Relaxed surfaces of NaO2 (Pnnm)

Miller indices refer to the conventional cell with roughly a = 4.3 Å, b = 5.5 Å, c = 3.3 Å. A slab's termination, or an adsorbate's site, needn't be the most stable one. Unless it was free, the lattice is the bulk crystal's, which may come from another functional.

A (010) slab (8 Na and 16 O atoms), relaxed in r2SCAN:
24
Lattice="5.4501 0 0 -1.4819 5.2371 0 0 0 24.0312" pbc="T T F"
O -0.359 2.194 7.468
O 1.625 4.812 7.467
Na 1.948 2.525 7.928
Na 3.932 5.143 7.928
O 2.283 0.223 8.29
O 4.267 2.842 8.291
O 5.093 0.388 10.199
O 1.627 3.006 10.199
Na 2.755 0.106 10.613
Na -0.711 2.724 10.613
O 2.407 2.42 11.105
O -1.059 5.038 11.105
O -0.318 2.42 12.926
O 1.666 5.038 12.926
Na 0.03 0.106 13.418
Na 2.014 2.725 13.418
O 2.368 0.388 13.833
O 4.353 3.006 13.833
O 5.008 0.223 15.741
O 1.542 2.842 15.741
Na 4.673 2.525 16.104
Na 1.207 5.144 16.104
O 2.366 2.194 16.564
O -1.1 4.812 16.564

A (121) slab (12 Na and 24 O atoms), relaxed in r2SCAN with the first 17 atoms held:
36
Lattice="5.4427 0 0 1.4839 7.624 0 0 0 26.8657" pbc="T T F"
O 2.336 7.5 11.216
Na 3.959 0.41 11.315
Na 4.701 4.222 11.315
O 1.623 0.943 11.413
O 1.594 4.348 11.843
O 4.345 2.291 12.69
O 4.315 5.696 13.12
Na 1.237 2.418 13.218
Na 1.979 6.23 13.218
O 5.087 6.764 13.316
O 3.573 2.545 13.746
O 0.881 0.487 14.594
O 0.852 3.892 15.023
Na 3.217 0.614 15.121
Na 3.959 4.426 15.121
O 1.623 4.96 15.22
O 5.552 0.741 15.649
O 1.997 3.473 7.491
Na 5.161 3.962 7.692
O 2.896 4.434 7.699
O 5.694 5.804 8.978
O 4.407 1.601 9.263
Na 2.064 2.213 9.446
Na 2.518 6.001 9.407
O 5.145 2.651 9.633
O 4.827 6.214 9.903
O 2.386 4.074 10.807
O 4.201 6.378 16.541
O 3.071 2.256 16.754
Na 0.796 2.555 17.026
Na 6.58 6.43 16.966
O 3.986 3.106 17.207
O 3.399 6.998 17.412
O 1.296 4.394 18.422
Na 3.576 4.93 18.507
O 5.844 5.293 18.844
